Relaxed crystal structures

In4AsS3 (I4/mmm), relaxed in r2SCAN:
{"group": "I4/mmm", "cell": {"a": 5.639, "c": 11.236}, "sites": [["In", "4c", 0, 0.5, 0], ["In", "4e", 0, 0, 0.2498], ["As", "2a", 0, 0, 0], ["S", "2b", 0, 0, 0.5], ["S", "4d", 0, 0.5, 0.25]]}

Pt4AsS3 (P-42m), relaxed in r2SCAN:
{"group": "P-42m", "cell": {"a": 4.949, "c": 6.301}, "sites": [["Pt", "4n", 0.2515, 0.2515, 0.2534], ["As", "1a", 0, 0, 0], ["S", "1b", 0.5, 0.5, 0.5], ["S", "1c", 0, 0, 0.5], ["S", "1d", 0.5, 0.5, 0]]}

SrOs2As2 (I4/mmm), relaxed in r2SCAN:
{"group": "I4/mmm", "cell": {"a": 4.174, "c": 11.599}, "sites": [["Sr", "2a", 0, 0, 0], ["Os", "4d", 0, 0.5, 0.25], ["As", "4e", 0, 0, 0.3575]]}

RuRhAs2 (Pmn21), relaxed in PBEsol:
{"group": "Pmn2_1", "cell": {"a": 3.58, "b": 5.54, "c": 6.095}, "sites": [["Ru", "2a", 0, 0.7497, 0.2], ["Rh", "2a", 0, 0.2512, 0.3014], ["As", "2a", 0, 0.9449, 0.5844], ["As", "2a", 0, 0.442, 0.915]]}

SrCaRu2Os2As4 (C222), relaxed in r2SCAN:
{"group": "C222", "cell": {"a": 10.884, "b": 5.929, "c": 5.93}, "sites": [["Ca", "2a", 0, 0, 0], ["Sr", "2c", 0.5, 0, 0.5], ["Ru", "4k", 0.25, 0.25, 0.2484], ["Os", "4k", 0.25, 0.25, 0.7519], ["As", "4e", 0.362, 0, 0], ["As", "4f", 0.1395, 0, 0.5]]}

Sr2Ca2Ru5Os3As8 (P2), relaxed in r2SCAN:
{"group": "P2", "cell": {"a": 10.877, "b": 5.925, "c": 5.924, "beta": 90.05}, "sites": [["Ca", "2e", 0.2506, 0, 0.2493], ["Sr", "2e", 0.2499, 0.5003, 0.7495], ["Ru", "1a", 0, 0.2496, 0], ["Ru", "1c", 0.5, 0.7517, 0], ["Ru", "1d", 0.5, 0.2484, 0.5], ["Ru", "1b", 0, 0.753, 0.5], ["Ru", "1b", 0, 0.2497, 0.5], ["Os", "1a", 0, 0.7533, 0], ["Os", "1c", 0.5, 0.2483, 0], ["Os", "1d", 0.5, 0.752, 0.5], ["As", "2e", 0.1117, 0.0017, 0.7497], ["As", "2e", 0.3876, -0.0001, 0.75], ["As", "2e", 0.8898, 0.5012, 0.7497], ["As", "2e", 0.6108, 0.5001, 0.7502]]}

NaLaRu4As4 (Cmmm), relaxed in r2SCAN:
{"group": "Cmmm", "cell": {"a": 10.712, "b": 5.9, "c": 5.899}, "sites": [["Na", "2a", 0, 0, 0], ["La", "2c", 0.5, 0, 0.5], ["Ru", "8m", 0.25, 0.25, 0.2491], ["As", "4g", 0.3639, 0, 0], ["As", "4h", 0.1376, 0, 0.5]]}

NaLaRu3OsAs4 (P2), relaxed in r2SCAN:
{"group": "P2", "cell": {"a": 6.166, "b": 5.898, "c": 5.899, "beta": 118.72}, "sites": [["Na", "1d", 0.5, 0, 0.5], ["La", "1c", 0.5, 0.4994, 0], ["Os", "1a", 0, 0.2479, 0], ["Ru", "1a", 0, 0.7503, 0], ["Ru", "1b", 0, 0.2483, 0.5], ["Ru", "1b", 0, 0.7496, 0.5], ["As", "2e", 0.2264, -0.0011, 0.863], ["As", "2e", 0.7763, 0.4992, 0.6374]]}

NaLaRu4As4 (P4/mmm), relaxed in r2SCAN:
{"group": "P4/mmm", "cell": {"a": 4.172, "c": 10.776}, "sites": [["La", "1a", 0, 0, 0], ["Na", "1d", 0.5, 0.5, 0.5], ["Ru", "4i", 0, 0.5, 0.2511], ["As", "2h", 0.5, 0.5, 0.1412], ["As", "2g", 0, 0, 0.3659]]}

NaLaRu4As4 (P4mm), relaxed in r2SCAN:
{"group": "P4mm", "cell": {"a": 4.313, "c": 9.669}, "sites": [["La", "1a", 0, 0, 0.25], ["Na", "1b", 0.5, 0.5, 0.7414], ["Ru", "2c", 0.5, 0, -0.009], ["As", "1b", 0.5, 0.5, 0.1196], ["As", "1a", 0, 0, 0.8727], ["As", "2c", 0.5, 0, 0.4972], ["Ru", "1b", 0.5, 0.5, 0.3769], ["Ru", "1a", 0, 0, 0.6202]]}
